Relaxed point defects in InAg2GaS4 (I-4)

Each is one defect in a periodic cell, named by the atoms that it adds and removes. Nearby atoms may have rearranged, and its site needn't be the most stable one. Unless it was free, the lattice is the bulk crystal's, which may come from another functional.

Ga in place of one S atom (Ag12Ga7In6S23, charge -3), loosely relaxed in r2SCAN:
48
Lattice="2.9114 -8.7342 -5.4369 2.9114 8.7342 -5.4369 8.7342 -2.9114 5.4369" pbc="T T T"
Ag 5.703 -2.913 -8.087
S 7.468 -1.378 -7.019
S 4.126 -4.414 -6.809
S 4.271 1.375 -6.84
Ag 5.897 -0.075 -5.587
In 8.785 -2.818 -5.474
In 8.451 2.713 -5.36
In 3.026 3.021 -5.402
Ag 5.831 5.724 -5.45
Ag 5.729 -5.668 -5.304
S 13.054 -4.233 -4.061
S 10.426 -1.589 -4.085
S 4.413 -7.44 -4.023
S 7.199 -4.064 -4.011
S 4.465 -1.484 -4.04
S 4.437 4.323 -3.874
Ga 7.196 1.108 -3.804
Ga 5.89 -8.717 -2.798
Ag 8.779 -5.697 -2.785
Ga 11.735 -2.88 -2.758
Ga 5.866 2.778 -2.79
Ag 8.76 5.678 -2.766
Ag 2.923 -5.779 -2.68
Ga 5.809 -2.799 -2.702
Ga 11.551 2.892 -2.745
Ag 8.852 -0.271 -2.644
Ag 2.933 0.038 -2.626
S 7.146 -7.268 -1.624
S 10.32 -10.117 -1.477
S 4.537 -4.218 -1.52
S 10.399 -4.238 -1.468
S 1.302 -1.601 -1.464
S 10.299 1.497 -1.424
S 7.081 4.292 -1.418
S 4.369 1.631 -1.252
S 7.127 -1.651 -1.23
Ag 8.662 -8.618 -0.185
Ag 8.724 2.955 -0.066
In 5.797 0.055 -0.038
In 11.56 -5.783 0.129
Ag 8.924 -2.944 0.128
S 7.401 -4.558 1.324
S 4.315 -1.336 1.388
S 7.383 1.328 1.412
S 10.01 -7.206 1.456
S 10.176 -1.228 1.47
Ga 8.725 0.019 2.713
In 8.759 -2.925 5.369

Ga in place of one S atom (Ag12Ga7In6S23, charge +2, atomic moments summing to 0.7 μB), relaxed in r2SCAN:
48
Lattice="2.9114 -8.7342 -5.4369 2.9114 8.7342 -5.4369 8.7342 -2.9114 5.4369" pbc="T T T"
Ag 5.88 -2.8 -8.102
S 4.193 -4.376 -6.915
S 4.262 1.472 -6.871
S 7.503 -1.303 -6.799
Ag 5.658 -0.2 -5.629
Ag 5.76 5.749 -5.467
In 8.786 -2.932 -5.411
Ag 5.572 -5.706 -5.296
S 10.347 -1.558 -4.063
S 4.393 -7.456 -3.966
S 7.178 -4.189 -4.025
S 13.013 -4.212 -4.007
S 4.39 -1.557 -3.989
Ga 7.095 1.384 -3.971
S 4.39 4.226 -3.986
Ga 5.865 -8.733 -2.783
Ag 8.871 -5.726 -2.833
Ga 5.797 -2.892 -2.761
Ag 2.974 -5.683 -2.747
Ga 11.699 -2.862 -2.718
Ag 2.845 0.032 -2.682
Ag 8.851 -0.136 -2.615
Ga 5.524 2.896 -2.529
S 7.282 -7.364 -1.635
S 10.334 -10.124 -1.487
S 7.041 -1.378 -1.535
S 10.267 1.599 -1.504
S 7.064 4.25 -1.511
S 4.574 -4.254 -1.396
S 10.312 -4.153 -1.441
S 1.293 -1.58 -1.441
S 4.262 1.565 -1.232
In 5.974 -5.917 -0.154
Ag 8.765 -8.705 -0.113
In 11.576 -5.772 -0.053
Ag 8.618 -2.755 -0.1
In 11.563 0.044 -0.015
Ag 8.69 3.01 -0.029
In 5.738 0.043 0.081
S 7.385 -4.502 1.32
S 10.09 -7.124 1.381
S 4.247 -1.39 1.409
S 10.073 -1.306 1.406
S 7.392 1.323 1.38
Ga 8.733 -5.793 2.642
Ag 5.862 -2.974 2.665
Ga 8.727 0.015 2.706
In 8.723 -2.919 5.399

Ga in place of one S atom (Ag12Ga7In6S23, charge -2, atomic moments summing to 0.5 μB), relaxed in r2SCAN:
48
Lattice="2.9114 -8.7342 -5.4369 2.9114 8.7342 -5.4369 8.7342 -2.9114 5.4369" pbc="T T T"
Ag 5.757 -2.941 -8.143
S 7.487 -1.405 -7.014
S 4.147 -4.415 -6.834
S 4.269 1.373 -6.833
Ag 5.833 -0.197 -5.593
In 8.79 -2.821 -5.452
Ag 5.85 5.732 -5.451
In 2.973 2.995 -5.429
Ag 5.719 -5.668 -5.291
In 8.575 2.744 -5.303
S 4.417 -7.432 -3.995
S 13.048 -4.225 -4.04
S 7.201 -4.069 -4.013
S 4.387 -1.552 -4.016
S 10.425 -1.582 -4.05
Ga 7.143 1.114 -3.907
S 4.436 4.265 -3.944
Ga 5.894 -8.708 -2.775
Ag 8.781 -5.714 -2.803
Ga 5.866 2.774 -2.76
Ag 2.933 -5.758 -2.67
Ga 11.731 -2.89 -2.734
Ga 5.783 -2.841 -2.707
Ga 11.598 2.927 -2.742
Ag 8.757 5.701 -2.749
Ag 8.818 -0.259 -2.631
Ag 2.94 0.044 -2.604
S 7.176 -7.272 -1.602
S 10.332 -10.111 -1.471
S 4.566 -4.257 -1.467
S 10.373 -4.234 -1.464
S 10.305 1.521 -1.457
S 1.313 -1.586 -1.425
S 7.078 4.308 -1.419
S 7.085 -1.586 -1.298
S 4.366 1.647 -1.25
Ag 8.675 -8.637 -0.159
Ag 8.722 2.97 -0.068
In 0.026 0.004 -0.041
In 5.768 0.065 -0.009
In 11.561 -5.806 0.06
Ag 8.861 -2.873 0.06
S 10.043 -7.175 1.441
S 7.448 -4.501 1.35
S 4.305 -1.339 1.402
S 7.397 1.327 1.397
S 10.168 -1.244 1.461
Ga 8.725 0.016 2.705

Ga in place of one Ag atom (Ag11Ga7In6S24, charge +2), loosely relaxed in r2SCAN:
48
Lattice="2.9114 -8.7342 -5.4369 2.9114 8.7342 -5.4369 8.7342 -2.9114 5.4369" pbc="T T T"
Ag 5.852 -2.899 -8.123
Ag 5.803 2.909 -8.123
S 4.243 -4.464 -6.887
S 4.346 1.236 -6.753
S 7.323 -1.254 -6.72
Ag 5.81 -5.83 -5.43
In 8.788 -2.955 -5.365
Ga 5.827 0 -5.439
In 2.894 2.928 -5.381
S 4.582 -1.476 -4.138
S 7.063 1.501 -4.142
S 4.411 -7.4 -4.002
S 13.055 -4.272 -4.043
S 7.189 -4.23 -4
S 10.35 -1.608 -3.978
S 4.465 4.242 -4.005
Ga 11.685 -3.015 -2.751
Ga 5.796 -8.652 -2.731
Ag 8.744 -5.842 -2.709
Ga 5.908 -2.872 -2.708
Ag 2.901 -0.031 -2.746
Ag 8.725 -0.001 -2.747
Ga 5.723 2.882 -2.69
Ag 8.734 5.84 -2.7
S 4.498 -4.206 -1.487
S 1.311 -1.552 -1.471
S 10.359 1.484 -1.478
S 7.099 4.256 -1.471
S 10.33 -10.096 -1.446
S 7.139 -7.385 -1.41
S 10.316 -4.247 -1.422
S 7.141 -1.494 -1.41
S 4.464 1.498 -1.42
In 5.818 -5.785 -0.098
In 11.64 -5.831 -0.084
Ag 8.791 -8.719 0.025
Ag 2.902 -2.881 -0.01
Ag 8.665 -2.928 0.042
Ag 8.741 2.885 -0.042
In 5.787 -0.006 0.065
S 10.166 -7.104 1.433
S 7.299 -4.556 1.442
S 10.094 -1.334 1.416
S 7.373 1.317 1.426
S 4.21 -1.311 1.49
Ga 8.735 -5.836 2.692
Ga 8.733 -0.008 2.704
In 8.743 -2.91 5.39

Ga in place of one Ag atom (Ag11Ga7In6S24, charge +1, atomic moments summing to 0.7 μB), relaxed in r2SCAN:
48
Lattice="2.9114 -8.7342 -5.4369 2.9114 8.7342 -5.4369 8.7342 -2.9114 5.4369" pbc="T T T"
Ag 5.864 -2.898 -8.117
Ag 5.813 2.916 -8.128
S 4.234 -4.459 -6.879
S 7.399 -1.316 -6.763
S 4.266 1.322 -6.793
Ga 5.813 -0.008 -5.469
Ag 5.815 -5.819 -5.422
In 8.797 -2.966 -5.408
S 4.537 -1.55 -4.09
S 7.092 1.542 -4.106
S 4.429 -7.413 -3.997
S 13.042 -4.253 -4.016
S 7.197 -4.223 -4.001
S 10.319 -1.609 -3.993
S 4.455 4.23 -4.002
Ag 2.914 -0.026 -2.76
Ag 8.722 0 -2.766
Ga 5.813 -8.693 -2.729
Ag 8.743 -5.832 -2.711
Ga 11.666 -2.967 -2.74
Ga 5.883 -2.896 -2.698
Ga 5.754 2.889 -2.694
S 4.501 -4.231 -1.457
S 1.311 -1.547 -1.459
S 10.324 1.526 -1.48
S 7.138 4.231 -1.466
S 10.328 -10.101 -1.435
S 7.128 -7.373 -1.422
S 10.329 -4.258 -1.423
S 7.144 -1.505 -1.423
S 4.472 1.514 -1.419
Ag 8.754 -8.724 0.008
In 5.815 -5.795 -0.049
In 11.631 -5.839 -0.044
Ag 2.898 -2.894 -0.006
Ag 8.696 -2.912 0.017
In 5.8 -0.006 0.04
In 11.608 0.04 0.021
Ag 8.74 2.885 -0.016
S 10.128 -7.127 1.436
S 7.342 -4.529 1.428
S 10.101 -1.317 1.425
S 7.37 1.308 1.438
S 4.24 -1.318 1.461
Ga 8.732 -5.827 2.697
Ag 5.825 -2.907 2.722
Ga 8.734 -0.011 2.716
In 8.74 -2.915 5.411

In in place of one S atom (Ag12Ga6In7S23, charge +1), relaxed in r2SCAN:
48
Lattice="2.9114 -8.7342 -5.4369 2.9114 8.7342 -5.4369 8.7342 -2.9114 5.4369" pbc="T T T"
Ag 5.886 -2.761 -8.039
S 4.156 -4.359 -6.921
S 4.251 1.484 -6.872
S 7.557 -1.267 -6.79
Ag 5.54 -0.364 -5.776
Ag 5.763 5.694 -5.471
In 8.798 -2.952 -5.441
Ag 5.464 -5.632 -5.215
S 10.38 -1.58 -4.105
S 7.17 -4.155 -4.038
S 13.028 -4.211 -4.001
S 4.349 -1.58 -3.985
In 7.097 1.334 -4.001
S 4.355 -7.459 -3.896
S 4.364 4.239 -3.925
Ag 8.964 -5.647 -2.947
Ga 5.915 -8.711 -2.803
Ga 5.787 -2.892 -2.752
Ag 2.975 -5.609 -2.66
Ga 11.712 -2.851 -2.731
Ag 2.873 0.054 -2.655
Ag 9.007 -0.257 -2.502
Ga 5.477 2.771 -2.526
S 7.389 -7.331 -1.767
S 7.015 -1.332 -1.567
S 10.341 -10.135 -1.485
S 10.282 1.619 -1.481
S 7.021 4.226 -1.537
S 4.648 -4.263 -1.355
S 10.312 -4.123 -1.446
S 1.311 -1.585 -1.421
S 4.162 1.599 -1.109
In 6.062 -6.028 -0.151
Ag 8.744 -8.667 -0.133
In 11.533 -5.774 -0.053
Ag 8.616 -2.689 -0.126
In 0.016 0.002 -0.025
In 11.589 0.082 0.012
Ag 8.678 3.066 -0.045
In 5.697 0.058 0.07
S 7.438 -4.486 1.292
S 7.428 1.293 1.321
S 10.077 -7.133 1.397
S 4.251 -1.422 1.399
S 10.097 -1.305 1.408
Ga 8.736 -5.769 2.647
Ag 5.869 -3.004 2.661
Ga 8.722 0.002 2.691

In in place of one S atom (Ag12Ga6In7S23, charge +3), relaxed in r2SCAN:
48
Lattice="2.9114 -8.7342 -5.4369 2.9114 8.7342 -5.4369 8.7342 -2.9114 5.4369" pbc="T T T"
Ag 5.807 -2.883 -8.097
S 7.531 -1.389 -6.889
S 4.232 1.44 -6.87
S 4.23 -4.464 -6.846
Ag 5.532 -0.431 -5.91
Ag 5.996 -5.838 -5.572
In 2.958 -8.71 -5.436
In 8.821 -2.848 -5.342
S 4.542 -7.36 -4.068
S 4.463 4.314 -4.062
S 7.19 -4.18 -4.033
S 13.064 -4.184 -3.98
S 4.363 -1.537 -4.025
S 10.391 -1.542 -4.014
In 6.913 0.836 -3.813
Ga 5.833 -8.693 -2.781
Ag 2.964 -5.862 -2.779
Ga 5.745 -2.874 -2.831
Ag 2.645 -0.023 -2.799
Ga 11.684 -2.903 -2.706
Ag 8.641 5.846 -2.677
Ag 8.613 -5.816 -2.587
Ag 9.049 -0.317 -2.337
Ga 5.294 3.341 -2.27
S 4.519 1.375 -1.601
S 10.367 -10.159 -1.492
S 4.55 -4.285 -1.491
S 10.31 -4.239 -1.454
S 7.037 -1.477 -1.49
S 1.309 -1.599 -1.379
S 10.298 1.605 -1.411
S 7.099 4.25 -1.367
S 7.206 -7.536 -1.339
In 6.453 -5.423 -0.501
In 11.588 -5.833 -0.05
Ag 3.028 -2.878 -0.06
Ag 8.668 -2.875 -0.061
Ag 8.994 -8.782 0.037
In 11.613 0.033 0.017
In 5.845 0.047 0.113
Ag 8.762 2.947 0.114
S 4.282 -1.302 1.425
S 10.031 -1.258 1.367
S 10.139 -7.114 1.469
S 7.353 -4.446 1.509
S 7.339 1.399 1.495
Ga 8.753 -5.826 2.717
Ga 8.72 0.032 2.726

In in place of one S atom (Ag12Ga6In7S23, charge -1), relaxed in r2SCAN:
48
Lattice="2.9114 -8.7342 -5.4369 2.9114 8.7342 -5.4369 8.7342 -2.9114 5.4369" pbc="T T T"
Ag 5.782 -2.951 -8.162
S 7.507 -1.407 -7.027
S 4.136 -4.395 -6.858
S 4.268 1.394 -6.837
Ag 5.607 -0.449 -5.751
In 8.782 -2.822 -5.45
In 2.924 2.995 -5.44
Ag 5.869 5.717 -5.442
Ag 5.649 -5.627 -5.257
In 8.784 2.774 -5.257
S 10.448 -1.583 -4.067
S 4.4 -7.41 -3.954
S 13.06 -4.219 -4.037
S 7.198 -4.064 -4.011
S 4.292 -1.616 -3.973
In 7.146 0.885 -3.974
S 4.43 4.234 -3.979
Ag 8.821 -5.709 -2.87
Ga 5.9 -8.686 -2.777
Ga 5.762 -2.869 -2.714
Ga 11.747 -2.897 -2.737
Ga 5.818 2.762 -2.718
Ag 8.78 5.688 -2.74
Ag 2.965 -5.693 -2.615
Ag 2.927 0.075 -2.589
Ag 9.018 -0.467 -2.364
S 7.233 -7.26 -1.643
S 10.339 -10.109 -1.47
S 10.349 -4.205 -1.48
S 10.284 1.566 -1.487
S 4.636 -4.283 -1.381
S 1.343 -1.585 -1.383
S 6.995 -1.468 -1.35
S 7.062 4.323 -1.443
S 4.305 1.686 -1.213
Ag 8.689 -8.629 -0.17
Ag 8.804 -2.725 -0.096
Ag 8.709 3.025 -0.076
In 11.502 -5.825 0.014
In 0.043 0.026 -0.03
In 5.693 0.121 0.059
S 7.556 -4.41 1.352
S 4.296 -1.353 1.429
S 7.427 1.333 1.358
S 10.046 -7.186 1.457
S 10.154 -1.254 1.452
Ga 8.74 -5.769 2.698
Ga 8.719 0.017 2.699

In in place of one S atom (Ag12Ga6In7S23, charge -3), loosely relaxed in r2SCAN:
48
Lattice="2.9114 -8.7342 -5.4369 2.9114 8.7342 -5.4369 8.7342 -2.9114 5.4369" pbc="T T T"
Ag 5.679 -2.889 -8.037
S 7.519 -1.392 -7.046
S 4.103 -4.395 -6.787
S 4.285 1.39 -6.847
Ag 5.766 -0.269 -5.745
In 8.808 -2.805 -5.458
In 8.537 2.784 -5.426
In 3.027 3.056 -5.406
Ag 5.822 5.72 -5.436
Ag 5.695 -5.636 -5.28
S 13.069 -4.245 -4.074
S 10.468 -1.575 -4.098
S 4.402 -7.437 -4.024
S 7.192 -4.04 -4.015
S 4.435 -1.482 -4.015
In 7.217 0.97 -3.844
S 4.411 4.366 -3.849
Ga 5.9 -8.696 -2.819
Ag 8.811 -5.658 -2.837
Ga 11.767 -2.874 -2.777
Ga 5.807 2.804 -2.761
Ag 8.751 5.676 -2.767
Ag 2.925 -5.767 -2.693
Ga 5.811 -2.784 -2.698
Ga 11.531 2.888 -2.748
Ag 2.926 0.052 -2.6
Ag 8.911 -0.481 -2.463
S 7.189 -7.247 -1.683
S 10.319 -10.116 -1.481
S 4.521 -4.2 -1.533
S 10.41 -4.217 -1.497
S 1.3 -1.617 -1.469
S 10.255 1.493 -1.449
S 7.079 4.291 -1.416
S 4.34 1.646 -1.208
S 7.084 -1.703 -1.138
Ag 8.665 -8.601 -0.215
Ag 8.725 2.967 -0.073
In 5.786 0.075 -0.014
In 11.508 -5.774 0.144
Ag 9.01 -2.911 0.127
S 7.435 -4.513 1.313
S 4.313 -1.336 1.388
S 7.398 1.333 1.408
S 9.981 -7.224 1.471
S 10.203 -1.204 1.496
Ga 8.728 0.026 2.724
In 8.765 -2.928 5.355

In in place of one S atom (Ag12Ga6In7S23, charge +2, atomic moments summing to 0.6 μB), relaxed in r2SCAN:
48
Lattice="2.9114 -8.7342 -5.4369 2.9114 8.7342 -5.4369 8.7342 -2.9114 5.4369" pbc="T T T"
Ag 5.871 -2.77 -8.061
S 4.181 -4.369 -6.913
S 4.251 1.473 -6.878
S 7.537 -1.294 -6.795
Ag 5.543 -0.354 -5.77
Ag 5.77 5.743 -5.467
In 8.793 -2.935 -5.406
Ag 5.534 -5.694 -5.275
S 10.379 -1.568 -4.093
S 7.175 -4.184 -4.037
S 13.024 -4.217 -4.008
S 4.36 -1.571 -3.987
In 7.092 1.254 -3.982
S 4.379 4.26 -3.968
S 4.378 -7.453 -3.945
Ag 8.901 -5.702 -2.867
Ga 5.875 -8.716 -2.793
Ga 5.797 -2.889 -2.778
Ag 2.964 -5.667 -2.71
Ga 11.705 -2.868 -2.731
Ag 2.848 0.042 -2.669
Ag 9.006 -0.271 -2.482
Ga 5.476 2.951 -2.48
S 7.316 -7.353 -1.672
S 7.02 -1.356 -1.554
S 10.34 -10.128 -1.493
S 10.286 1.61 -1.477
S 7.069 4.257 -1.507
S 4.59 -4.243 -1.398
S 10.311 -4.143 -1.446
S 1.304 -1.578 -1.432
S 4.242 1.579 -1.206
In 6.049 -5.873 -0.195
Ag 8.779 -8.686 -0.131
In 11.548 -5.783 -0.054
Ag 8.629 -2.711 -0.125
In 11.581 0.05 0.004
Ag 8.692 3.022 -0.026
In 5.733 0.054 0.086
S 7.418 -4.477 1.323
S 10.083 -7.134 1.393
S 4.247 -1.385 1.404
S 10.084 -1.306 1.41
S 7.406 1.318 1.366
Ga 8.743 -5.788 2.652
Ag 5.86 -2.968 2.652
Ga 8.729 0.013 2.702
In 8.732 -2.914 5.4

In in place of one S atom (Ag12Ga6In7S23, charge -2, atomic moments summing to 0.5 μB), relaxed in r2SCAN:
48
Lattice="2.9114 -8.7342 -5.4369 2.9114 8.7342 -5.4369 8.7342 -2.9114 5.4369" pbc="T T T"
Ag 5.725 -2.92 -8.092
S 7.521 -1.409 -7.043
S 4.126 -4.399 -6.81
S 4.271 1.403 -6.843
Ag 5.713 -0.331 -5.761
In 8.805 -2.805 -5.446
In 8.62 2.78 -5.384
In 2.974 3.02 -5.415
Ag 5.842 5.726 -5.445
Ag 5.692 -5.634 -5.263
S 10.46 -1.568 -4.071
S 4.4 -7.432 -4.001
S 13.06 -4.228 -4.049
S 7.196 -4.036 -4.011
S 4.372 -1.527 -4.01
In 7.187 0.946 -3.903
S 4.415 4.303 -3.919
Ga 5.901 -8.698 -2.81
Ag 8.811 -5.67 -2.845
Ga 11.755 -2.877 -2.754
Ag 8.75 5.687 -2.758
Ag 2.935 -5.744 -2.689
Ga 5.787 -2.806 -2.706
Ga 5.817 2.786 -2.74
Ga 11.579 2.92 -2.748
Ag 2.933 0.054 -2.579
Ag 8.93 -0.466 -2.427
S 7.207 -7.255 -1.674
S 10.326 -10.114 -1.482
S 4.553 -4.233 -1.493
S 10.391 -4.214 -1.483
S 10.283 1.523 -1.454
S 1.308 -1.6 -1.434
S 7.069 4.307 -1.418
S 7.059 -1.635 -1.201
S 4.335 1.662 -1.206
Ag 8.67 -8.615 -0.201
Ag 8.723 2.987 -0.073
In 5.759 0.086 0.014
In 11.525 -5.793 0.082
Ag 8.946 -2.874 0.09
S 7.46 -4.484 1.336
S 10.014 -7.19 1.443
S 4.305 -1.347 1.396
S 7.41 1.338 1.393
S 10.186 -1.222 1.491
Ga 8.722 0.029 2.719
In 8.76 -2.911 5.377

In in place of one Ag atom (Ag11Ga6In7S24, charge +2), relaxed in r2SCAN:
48
Lattice="2.9114 -8.7342 -5.4369 2.9114 8.7342 -5.4369 8.7342 -2.9114 5.4369" pbc="T T T"
Ag 5.824 -2.941 -8.156
S 4.233 -4.473 -6.879
S 7.423 -1.358 -6.827
S 4.235 1.344 -6.842
Ag 5.805 -5.847 -5.439
In 8.791 -2.986 -5.366
In 5.826 -0.003 -5.442
S 4.419 -7.413 -4.001
S 13.046 -4.253 -4.021
S 7.178 -4.249 -4.008
S 4.473 -1.587 -4.048
S 10.324 -1.603 -4.002
S 7.167 1.598 -4.044
S 4.475 4.241 -4.017
Ga 5.839 -8.663 -2.763
Ga 11.641 -2.999 -2.768
Ag 2.921 -5.798 -2.721
Ag 8.744 -5.843 -2.715
Ga 5.897 -2.919 -2.689
Ag 2.868 -0.003 -2.704
Ag 8.762 -0.021 -2.707
Ga 5.733 2.915 -2.671
S 4.501 -4.233 -1.457
S 10.339 1.526 -1.464
S 7.125 4.262 -1.463
S 10.333 -10.099 -1.441
S 7.15 -7.387 -1.417
S 10.304 -4.253 -1.429
S 1.309 -1.556 -1.446
S 7.139 -1.508 -1.428
S 4.481 1.504 -1.426
In 11.594 -5.863 -0.09
In 5.87 -5.771 -0.085
Ag 8.78 -8.729 0.01
Ag 2.912 -2.878 -0.006
Ag 8.683 -2.909 0.026
In 5.812 0 0.042
Ag 8.738 2.904 -0.012
In 11.593 0.056 0.063
S 10.129 -7.121 1.437
S 7.332 -4.524 1.443
S 10.089 -1.325 1.421
S 7.374 1.317 1.425
S 4.248 -1.314 1.46
Ga 8.736 -5.823 2.702
Ag 5.828 -2.892 2.735
Ga 8.725 -0.008 2.706
In 8.735 -2.911 5.402

In in place of one Ag atom (Ag11Ga6In7S24, charge +1, atomic moments summing to 0.7 μB), relaxed in r2SCAN:
48
Lattice="2.9114 -8.7342 -5.4369 2.9114 8.7342 -5.4369 8.7342 -2.9114 5.4369" pbc="T T T"
Ag 5.812 -2.946 -8.156
S 4.216 -4.469 -6.869
S 7.488 -1.425 -6.909
S 4.164 1.438 -6.909
In 5.805 -0.017 -5.459
Ag 5.803 -5.84 -5.435
In 8.773 -2.974 -5.409
S 4.443 -7.429 -3.993
S 7.179 -4.241 -4.012
S 13.025 -4.226 -3.992
S 4.396 -1.664 -3.968
S 10.279 -1.606 -4.023
S 7.219 1.641 -3.988
S 4.467 4.227 -4.014
Ga 5.865 -8.711 -2.767
Ga 11.618 -2.941 -2.753
Ag 2.942 -5.788 -2.728
Ag 8.74 -5.835 -2.72
Ga 5.857 -2.944 -2.689
Ag 2.879 0.015 -2.709
Ag 8.763 -0.017 -2.725
Ga 5.782 2.928 -2.681
S 7.142 -1.531 -1.454
S 10.309 1.565 -1.45
S 10.331 -10.109 -1.433
S 7.139 -7.377 -1.43
S 4.517 -4.274 -1.416
S 10.322 -4.267 -1.433
S 1.312 -1.551 -1.427
S 4.498 1.533 -1.431
S 7.15 4.26 -1.44
Ag 8.742 -8.743 -0.01
In 11.585 -5.874 -0.038
In 5.876 -5.79 -0.019
Ag 2.914 -2.897 -0.001
Ag 8.721 -2.891 -0.004
In 5.837 0.003 -0.001
In 11.589 0.065 0.027
Ag 8.736 2.913 0.017
S 10.08 -7.15 1.439
S 7.385 -4.492 1.436
S 4.293 -1.313 1.414
S 10.1 -1.308 1.427
S 7.374 1.309 1.434
Ga 8.734 -5.816 2.717
Ag 5.824 -2.907 2.719
Ga 8.725 -0.014 2.716
In 8.732 -2.916 5.427

One Ag vacancy (Ag23Ga12In12S48, charge -1), relaxed in r2SCAN:
95
Lattice="8.7342 8.7342 5.4369 8.7342 -8.7342 -5.4369 -5.8228 5.8228 -10.8738" pbc="T T T"
In 2.936 -2.867 -16.235
S 4.391 -1.56 -14.761
S 4.478 1.478 -12.427
S 4.521 -4.277 -12.299
S -1.317 1.558 -12.301
In 0.041 -0.03 -10.953
Ag 2.957 2.842 -10.96
Ag 2.86 -2.849 -10.95
In 5.78 0.024 -10.946
Ag 8.725 2.899 -10.867
In 5.832 5.816 -10.873
S 4.285 -1.315 -9.461
S 1.541 1.304 -9.471
S 7.35 1.279 -9.46
S 4.259 4.499 -9.475
S 7.373 -4.519 -9.429
S -1.544 4.509 -9.443
S 10.088 4.504 -9.449
S 1.544 7.128 -9.449
S 7.369 7.121 -9.447
Ag 5.82 -2.902 -8.155
Ga 2.913 -0.001 -8.191
Ga 8.717 -0.013 -8.154
Ag 0.006 2.897 -8.175
Ag 5.82 2.906 -8.183
Ga -2.928 5.841 -8.184
Ga 2.915 5.812 -8.17
Ag -0.015 8.732 -8.163
Ag 5.835 8.734 -8.161
Ag 11.642 2.92 -8.15
Ga 8.752 5.831 -8.13
S 10.081 7.247 -6.988
S 1.611 -1.365 -6.881
S 4.214 1.364 -6.879
S 10.031 1.362 -6.872
S 1.604 4.449 -6.875
S 7.417 4.442 -6.872
S -1.598 7.174 -6.864
S 4.221 7.182 -6.876
S 1.603 10.271 -6.873
S 7.422 -7.191 -6.842
S 7.438 -1.387 -6.847
Ag 5.879 -5.769 -5.357
In 8.701 -2.951 -5.363
In 2.922 -2.902 -5.44
Ag 0.009 -0.001 -5.441
Ag 5.827 0.001 -5.446
Ag 11.654 0.008 -5.442
In -2.905 2.922 -5.44
In 2.908 2.902 -5.438
In 8.735 2.917 -5.435
Ag -0.004 5.813 -5.44
Ag 5.825 5.817 -5.433
In 2.908 8.724 -5.44
Ag 5.812 11.647 -5.442
S 4.447 -1.588 -4.002
S 10.293 -1.593 -4.018
S 1.361 1.608 -3.996
S 7.19 1.606 -4.001
S 13.022 1.608 -4.003
S 4.449 4.216 -4.002
S 10.3 4.228 -4.026
S 1.367 7.417 -4.002
S 7.207 7.439 -4.034
S 4.448 10.038 -4.007
S 7.25 -4.26 -3.884
Ga 5.834 -2.928 -2.746
Ga 11.627 -2.925 -2.698
Ag 2.902 0.005 -2.697
Ag 8.738 -0.011 -2.713
Ag 14.568 0.01 -2.7
Ga -0.002 2.911 -2.685
Ga 5.82 2.91 -2.709
Ga 11.652 2.918 -2.716
Ag 2.897 5.812 -2.694
Ag 8.74 5.827 -2.742
Ga 5.836 8.732 -2.736
S 7.123 -1.547 -1.428
S 12.959 -1.547 -1.434
S 10.342 1.548 -1.431
S 4.503 1.563 -1.41
S 1.304 4.28 -1.403
S 7.136 4.288 -1.438
S 12.967 4.269 -1.413
S 4.527 7.371 -1.441
S 7.134 10.097 -1.433
In 5.815 -0.01 -0.007
Ag 8.737 2.919 0.002
In 5.82 5.824 0.006
Ag 2.853 2.853 0.073
S 4.274 4.52 1.419
S 10.102 4.53 1.434
S 7.371 7.135 1.431
Ga 8.737 5.835 2.733
S 10.021 7.21 4.031
